Relaxed structures: Fd-3m ZnAl2O4(110) on P4mm BaTiO3(110)

1 cell of ZnAl2O4(110) on 2 of BaTiO3(110), with [1-10] along [1-10]; the film is strained by +0.2% and −1.4% in the plane and +0.3% along its normal. The learned potential PET-MAD placed the film on the substrate, for up to three pairs of terminations. DFT then relaxed up to 6 Å on each side of the interface, with the rest of the substrate held and the rest of the film rigid, and the same atoms of each slab alone.

The interface (28 Al, 14 Ba, 98 O, 14 Ti and 14 Zn atoms), relaxed in r2SCAN+rVV10:
168
Lattice="0 5.6231 0 -8.0758 0 0 0 0 53.76" pbc="T T F"
O -6.103 1.396 6.951
O -2.065 1.396 6.951
Ba -4.04 5.618 7.972
Ba -0.002 5.618 7.972
O -4.111 2.929 8.134
O -0.073 2.929 8.134
Ti -6.017 2.592 8.215
Ti -1.979 2.592 8.215
O -6.12 4.353 9.457
O -2.082 4.353 9.457
O -6.091 1.456 9.621
O -2.053 1.456 9.621
Ti -5.972 5.542 10.927
Ti -1.935 5.542 10.927
O -4.129 5.612 10.925
O -0.091 5.612 10.925
Ba -8.06 2.79 10.971
Ba -4.022 2.79 10.971
O -6.101 1.406 12.353
O -2.063 1.406 12.353
O -6.101 4.217 12.353
O -2.063 4.217 12.353
Ba -8.063 0 13.759
Ba -4.025 0 13.759
Ti -5.989 2.812 13.759
O -4.123 2.812 13.759
Ti -1.951 2.812 13.759
O -0.085 2.812 13.759
O -6.101 1.406 15.165
O -2.063 1.406 15.165
O -6.101 4.217 15.165
O -2.063 4.217 15.165
Ti -5.989 0 16.57
O -4.123 0 16.57
Ti -1.951 0 16.57
O -0.085 0 16.57
Ba -8.063 2.812 16.57
Ba -4.025 2.812 16.57
O -6.101 1.406 17.976
O -2.063 1.406 17.976
O -6.101 4.217 17.976
O -2.063 4.217 17.976
Ba -8.063 0 19.382
Ba -4.025 0 19.382
Ti -5.989 2.812 19.382
O -4.123 2.812 19.382
Ti -1.951 2.812 19.382
O -0.085 2.812 19.382
O -6.1 1.441 20.799
O -2.074 1.443 20.754
O -6.091 4.244 20.816
O -2.069 4.246 20.783
O -4.128 0.035 22.198
O -0.083 0.021 22.191
Ba -4.023 2.813 22.171
Ba -0.012 2.836 22.19
Ti -5.955 5.581 22.195
Ti -1.968 5.594 22.207
O -2.032 1.48 23.528
O -6.108 1.462 23.623
O -2.082 4.305 23.581
O -6.064 4.281 23.662
Ba -0.019 0.159 24.867
Ti -6.001 2.72 24.984
Ti -2.176 2.721 25.004
O -4.083 2.821 24.98
O -0.003 2.951 25.075
Ba -4.031 5.608 25.34
O -1.952 1.373 26.203
O -6.154 1.342 26.386
O -1.878 4.041 26.415
O -6.278 3.905 26.637
Al -0.154 3.605 26.77
Zn -1.201 0.932 27.936
O -8.025 5.044 27.937
Al -6.036 2.364 27.963
Zn -3.099 3.767 27.994
Al -6.101 5.145 28.04
O -4.289 5.284 27.991
O -4.252 2.304 28.107
O -8.021 2.457 28.073
O -6.048 0.948 29.18
Al -4.096 0.962 29.319
O -6.283 3.763 29.257
Al -0.061 3.75 29.469
O -2.205 0.941 29.55
O -1.945 3.762 29.563
Zn -7.103 0.952 30.824
O -3.993 2.192 30.847
Al -2.104 2.351 30.835
Zn -5.114 3.752 30.829
O -0.182 5.023 30.84
Al -2.104 5.165 30.833
O -3.998 5.322 30.819
O -0.186 2.495 30.857
O -2.209 0.947 32.097
O -1.973 3.755 32.097
Al -4.109 0.946 32.261
Al -0.072 3.757 32.26
O -6.011 0.943 32.423
O -6.247 3.759 32.423
Zn -1.103 0.94 33.69
O -4.217 2.206 33.69
Al -6.129 2.351 33.69
O -8.041 2.496 33.69
Zn -3.079 3.763 33.69
O -8.032 5.008 33.689
Al -6.129 5.163 33.69
O -4.227 5.318 33.689
O -6.011 0.944 34.956
O -6.247 3.759 34.957
Al -4.11 0.945 35.12
Al -0.071 3.757 35.12
O -2.209 0.947 35.283
O -1.973 3.755 35.283
Zn -7.117 0.951 36.549
O -3.994 2.196 36.549
Al -2.091 2.351 36.549
O -0.189 2.507 36.549
Zn -5.141 3.752 36.55
O -0.179 5.018 36.549
Al -2.091 5.162 36.549
O -4.003 5.307 36.549
O -2.209 0.947 37.816
O -1.973 3.755 37.816
Al -4.109 0.946 37.979
Al -0.072 3.757 37.979
O -6.011 0.943 38.142
O -6.247 3.759 38.142
Zn -1.103 0.94 39.409
O -4.217 2.206 39.409
Al -6.129 2.351 39.409
O -8.041 2.496 39.409
Zn -3.079 3.763 39.409
O -8.032 5.008 39.408
Al -6.129 5.163 39.409
O -4.227 5.318 39.408
O -6.011 0.944 40.675
O -6.247 3.759 40.675
Al -4.11 0.945 40.838
Al -0.071 3.757 40.839
O -2.209 0.947 41.002
O -1.973 3.755 41.002
O -0.186 2.478 42.241
Zn -5.051 3.757 42.203
O -0.186 5.036 42.24
Zn -7.078 0.946 42.279
O -3.995 2.178 42.269
Al -2.12 2.365 42.275
Al -2.12 5.149 42.275
O -3.994 5.335 42.268
O -2.212 0.945 43.55
O -1.944 3.757 43.556
Al -0.089 3.756 43.592
O -6.287 3.757 43.709
Al -4.062 0.948 43.844
O -6.036 0.948 43.982
Zn -0.997 0.944 44.941
Al -6.001 2.485 44.994
Al -6.002 5.033 44.991
O -4.248 2.298 45.065
O -7.952 2.441 45.06
O -7.947 5.073 45.054
O -4.25 5.219 45.062
Zn -3.041 3.759 45.52
O -6.318 3.759 46.342
Al -0.059 3.76 46.29
O -1.653 3.771 46.82

The strained slab of Fd-3m ZnAl2O4(110) alone (28 Al, 56 O and 14 Zn atoms), relaxed in r2SCAN+rVV10:
98
Lattice="0 5.6231 0 -8.0758 0 0 0 0 33.6" pbc="T T F"
O -1.651 3.76 6.538
O -6.315 3.76 7.001
Al -0.054 3.76 7.055
Zn -3.03 3.76 7.841
O -4.244 2.301 8.288
O -7.948 2.447 8.294
Al -5.994 2.488 8.349
Al -5.994 5.032 8.349
O -7.949 5.073 8.294
O -4.244 5.22 8.288
Zn -0.993 0.949 8.406
O -6.031 0.948 9.366
Al -4.059 0.949 9.505
O -6.281 3.76 9.632
Al -0.086 3.76 9.748
O -2.207 0.948 9.799
O -1.945 3.76 9.788
Zn -7.078 0.948 11.065
O -3.993 2.181 11.078
Al -2.119 2.368 11.074
O -0.185 2.484 11.105
Zn -5.053 3.76 11.145
O -0.186 5.036 11.106
Al -2.119 5.152 11.074
O -3.992 5.338 11.079
O -2.209 0.95 12.347
O -1.972 3.758 12.347
Al -4.109 0.948 12.511
Al -0.072 3.76 12.51
O -6.01 0.946 12.674
O -6.246 3.762 12.674
Zn -1.103 0.943 13.94
O -4.217 2.209 13.94
Al -6.129 2.354 13.94
O -8.041 2.499 13.94
Zn -3.079 3.766 13.94
O -8.031 5.01 13.94
Al -6.129 5.165 13.94
O -4.227 5.321 13.94
O -6.01 0.947 15.207
O -6.247 3.762 15.207
Al -4.11 0.948 15.37
Al -0.071 3.76 15.37
O -2.208 0.95 15.533
O -1.972 3.758 15.533
Zn -7.117 0.954 16.8
O -3.993 2.199 16.799
Al -2.091 2.354 16.8
O -0.189 2.51 16.799
Zn -5.141 3.755 16.8
O -0.179 5.02 16.799
Al -2.091 5.165 16.799
O -4.003 5.31 16.799
O -2.209 0.95 18.066
O -1.972 3.758 18.066
Al -4.109 0.948 18.23
Al -0.072 3.76 18.229
O -6.01 0.946 18.393
O -6.246 3.762 18.392
Zn -1.103 0.943 19.659
O -4.217 2.209 19.659
Al -6.129 2.354 19.659
O -8.041 2.499 19.659
Zn -3.079 3.766 19.659
O -8.031 5.01 19.659
Al -6.129 5.165 19.659
O -4.227 5.321 19.659
O -6.01 0.947 20.926
O -6.247 3.762 20.926
Al -4.11 0.948 21.089
Al -0.071 3.76 21.089
O -2.208 0.95 21.252
O -1.972 3.758 21.252
Zn -7.078 0.949 22.53
O -3.995 2.181 22.519
Al -2.12 2.368 22.526
O -0.185 2.48 22.491
Zn -5.051 3.76 22.453
O -0.186 5.039 22.49
Al -2.12 5.151 22.525
O -3.994 5.338 22.518
O -2.212 0.948 23.801
O -1.943 3.76 23.806
Al -0.089 3.759 23.842
O -6.287 3.76 23.96
Al -4.061 0.951 24.094
O -6.035 0.951 24.232
Zn -0.997 0.947 25.191
Al -6.001 2.488 25.245
Al -6.002 5.036 25.241
O -4.248 2.301 25.316
O -7.952 2.444 25.311
O -7.947 5.076 25.305
O -4.25 5.221 25.313
Zn -3.041 3.762 25.771
Al -0.059 3.763 26.54
O -6.318 3.761 26.592
O -1.653 3.774 27.07
